Relaxed point defects in HgP6ON10 (C2/m)

Each is one defect in a periodic cell, named by the atoms that it adds and removes. Nearby atoms may have rearranged, and its site needn't be the most stable one. Unless it was free, the lattice is the bulk crystal's, which may come from another functional.

One interstitial H atom (HHg4N40O4P24, charge +1), loosely relaxed in r2SCAN+rVV10:
73
Lattice="5.0006 -8.2687 0.0494 -5.0006 -8.2687 -0.0494 -3.4191 0 -9.5643" pbc="T T T"
N -1.836 -14.001 -8.065
N -1.808 -10.829 -8.052
N -4.312 -9.833 -8.061
N -4.312 -6.706 -8.058
N -1.837 -2.537 -8.072
N 0.695 -9.831 -8.015
N 0.697 -6.711 -8.009
N -1.807 -5.712 -8.048
N -3.936 -12.392 -7.793
N -1.432 -8.271 -7.772
N -3.934 -4.148 -7.793
H -7.451 -8.265 -7.699
N -6.409 -8.268 -7.736
P -3.326 -13.827 -7.49
P -3.299 -10.966 -7.487
P -5.787 -9.79 -7.493
P -0.814 -9.702 -7.465
P -0.812 -6.84 -7.463
P -5.786 -6.748 -7.489
P -3.298 -5.574 -7.485
P -3.326 -2.713 -7.494
N -5.65 -10.106 -5.873
N -5.652 -6.432 -5.868
N -3.157 -14.148 -5.843
N -3.148 -10.624 -5.841
N -0.65 -10.037 -5.822
N -0.653 -6.507 -5.819
N -3.149 -5.916 -5.838
N -3.155 -2.391 -5.846
O -4.296 -8.27 -4.856
P -1.721 -13.981 -4.77
P -1.716 -10.763 -4.775
P -4.215 -9.884 -4.801
P 0.79 -9.884 -4.768
O 0.834 -8.27 -4.822
P -4.218 -6.655 -4.8
P 0.786 -6.656 -4.766
P -1.719 -5.778 -4.773
P -1.717 -2.559 -4.774
O -1.739 -12.378 -4.727
O -1.741 -4.161 -4.726
N -2.777 -9.988 -3.751
N -0.278 -14.166 -3.72
N -0.28 -10.61 -3.725
N 2.226 -10.044 -3.711
N -2.782 -6.547 -3.747
N 2.221 -6.495 -3.706
N -0.285 -5.934 -3.721
N -0.275 -2.377 -3.723
P -0.121 -13.831 -2.077
P -0.127 -10.963 -2.082
P -2.628 -9.699 -2.088
P 2.37 -9.719 -2.068
P -2.63 -6.842 -2.085
P 2.368 -6.823 -2.065
P -0.129 -5.58 -2.078
P -0.118 -2.712 -2.08
N 0.496 -12.396 -1.788
N -2.013 -8.27 -1.758
N 2.987 -8.271 -1.781
N 0.495 -4.147 -1.786
N -1.617 -13.995 -1.521
N -1.623 -10.826 -1.527
N -4.122 -9.865 -1.54
N 0.883 -9.851 -1.5
N -4.125 -6.678 -1.535
N 0.88 -6.693 -1.496
N -1.625 -5.716 -1.522
N -1.614 -2.546 -1.527
Hg 4.719 -8.274 -0.161
Hg 2.457 -12.391 -0.02
Hg -0.013 -8.272 -0.037
Hg 2.461 -4.148 -0.017

One interstitial H atom (HHg4N40O4P24, charge -1), loosely relaxed in r2SCAN+rVV10:
73
Lattice="5.0006 -8.2687 0.0494 -5.0006 -8.2687 -0.0494 -3.4191 0 -9.5643" pbc="T T T"
Hg -3.422 -16.503 -9.553
N -1.798 -13.918 -8.119
N -4.298 -6.619 -8.142
N 0.714 -6.614 -8.055
N -1.79 -5.665 -8.09
N -1.836 -10.78 -7.988
N -4.333 -9.772 -8.017
N 0.657 -9.813 -7.977
N -1.843 -2.487 -7.985
N -3.939 -12.333 -7.877
N -6.429 -8.2 -7.814
N -1.419 -8.233 -7.83
N -3.915 -4.086 -7.72
P -5.791 -6.763 -7.567
P -3.29 -13.743 -7.505
P -3.338 -10.916 -7.474
P -5.834 -9.642 -7.478
P -0.788 -6.806 -7.518
P -3.287 -5.527 -7.508
P -0.837 -9.663 -7.426
P -3.33 -2.635 -7.426
N -3.143 -13.932 -5.869
H 1.404 -7.788 -5.878
N -0.635 -6.578 -5.877
N -5.618 -6.415 -5.937
N -3.098 -5.933 -5.892
N -3.2 -10.652 -5.805
N -5.695 -9.983 -5.826
N -0.703 -9.972 -5.758
N -3.209 -2.266 -5.776
P -1.723 -13.979 -4.86
P 0.876 -6.875 -4.925
P -4.175 -6.631 -4.853
O -1.738 -4.121 -4.872
P -4.251 -9.87 -4.783
O -4.231 -8.252 -4.828
P -1.617 -5.767 -4.813
P -1.754 -2.507 -4.759
O -1.719 -12.379 -4.675
P -1.748 -10.783 -4.742
P 0.712 -9.854 -4.608
O 0.414 -8.35 -4.122
N -0.222 -14.134 -3.787
N 2.322 -6.672 -3.845
N -2.72 -6.524 -3.8
N -0.182 -5.858 -3.838
N -0.321 -10.724 -3.668
N -2.811 -10.029 -3.712
N -0.308 -2.352 -3.691
N 2.194 -10.092 -3.624
P -2.582 -6.851 -2.153
P 2.409 -6.902 -2.162
P -0.078 -5.593 -2.199
P -0.101 -13.87 -2.136
P -2.641 -9.719 -2.064
P -0.122 -2.726 -2.052
P -0.148 -11.013 -2.03
P 2.362 -9.754 -1.993
N -2.003 -8.294 -1.784
N 0.518 -4.154 -1.808
N 0.48 -12.441 -1.738
N 2.996 -8.325 -1.736
N -1.606 -14.037 -1.64
N -4.087 -6.715 -1.613
N 0.922 -6.709 -1.61
N -1.563 -5.743 -1.606
N -1.649 -10.85 -1.466
N -4.135 -9.869 -1.5
N -1.619 -2.602 -1.465
N 0.868 -9.911 -1.425
Hg -0.005 -8.224 -0.046
Hg 2.482 -4.155 0.001
Hg -2.505 -4.144 -0.045

One interstitial H atom (HHg4N40O4P24, atomic moments summing to 0.7 μB), loosely relaxed in r2SCAN+rVV10:
73
Lattice="5.0006 -8.2687 0.0494 -5.0006 -8.2687 -0.0494 -3.4191 0 -9.5643" pbc="T T T"
N -1.799 -13.933 -8.133
N -4.297 -6.635 -8.136
N 0.713 -6.634 -8.08
N -1.785 -5.669 -8.092
N -1.841 -10.785 -7.998
N -4.34 -9.79 -8.028
N 0.658 -9.817 -7.978
N -1.844 -2.495 -7.994
N -3.951 -12.343 -7.801
N -6.434 -8.206 -7.802
N -1.422 -8.237 -7.81
N -3.918 -4.098 -7.74
P -3.295 -13.764 -7.575
P -5.789 -6.775 -7.566
P -3.334 -10.905 -7.463
P -5.839 -9.652 -7.479
P -0.79 -6.811 -7.517
P -3.287 -5.536 -7.513
P -0.837 -9.672 -7.43
P -3.332 -2.648 -7.439
N -3.133 -13.982 -5.897
H 1.503 -7.657 -5.869
N -0.618 -6.567 -5.87
N -5.615 -6.409 -5.932
N -3.094 -5.932 -5.893
N -3.2 -10.618 -5.807
N -5.698 -9.985 -5.825
N -0.699 -10.001 -5.764
N -3.205 -2.29 -5.788
P 0.85 -6.838 -4.865
O -1.719 -4.127 -4.868
P -1.667 -13.982 -4.814
P -4.259 -9.857 -4.778
O -4.253 -8.24 -4.802
P -4.157 -6.632 -4.844
P -1.623 -5.758 -4.819
P -1.752 -2.515 -4.762
O -1.821 -12.393 -4.71
P -1.76 -10.775 -4.745
P 0.717 -9.893 -4.63
O 0.454 -8.363 -4.189
N -0.207 -14.106 -3.782
N 2.315 -6.637 -3.829
N -2.708 -6.522 -3.8
N -0.183 -5.857 -3.824
N -0.327 -10.749 -3.677
N -2.811 -10.022 -3.711
N -0.312 -2.35 -3.693
N 2.183 -10.114 -3.632
P -0.075 -5.585 -2.172
P -0.095 -13.861 -2.114
P -2.641 -9.713 -2.063
P -2.579 -6.851 -2.146
P 2.413 -6.893 -2.141
P -0.128 -2.714 -2.053
P -0.151 -11.014 -2.024
P 2.354 -9.754 -2.004
N -1.995 -8.291 -1.785
N 2.994 -8.324 -1.753
N 0.517 -4.143 -1.806
N 0.484 -12.435 -1.714
N -1.6 -14.034 -1.623
N -4.084 -6.714 -1.612
N 0.922 -6.706 -1.601
N -1.564 -5.737 -1.598
N -1.654 -10.851 -1.466
N -4.137 -9.861 -1.502
N -1.624 -2.594 -1.466
N 0.856 -9.893 -1.441
Hg 4.981 -8.261 0.032
Hg -0.012 -8.236 -0.045
Hg -2.484 -4.136 -0.045
Hg 2.44 -4.143 -0.015
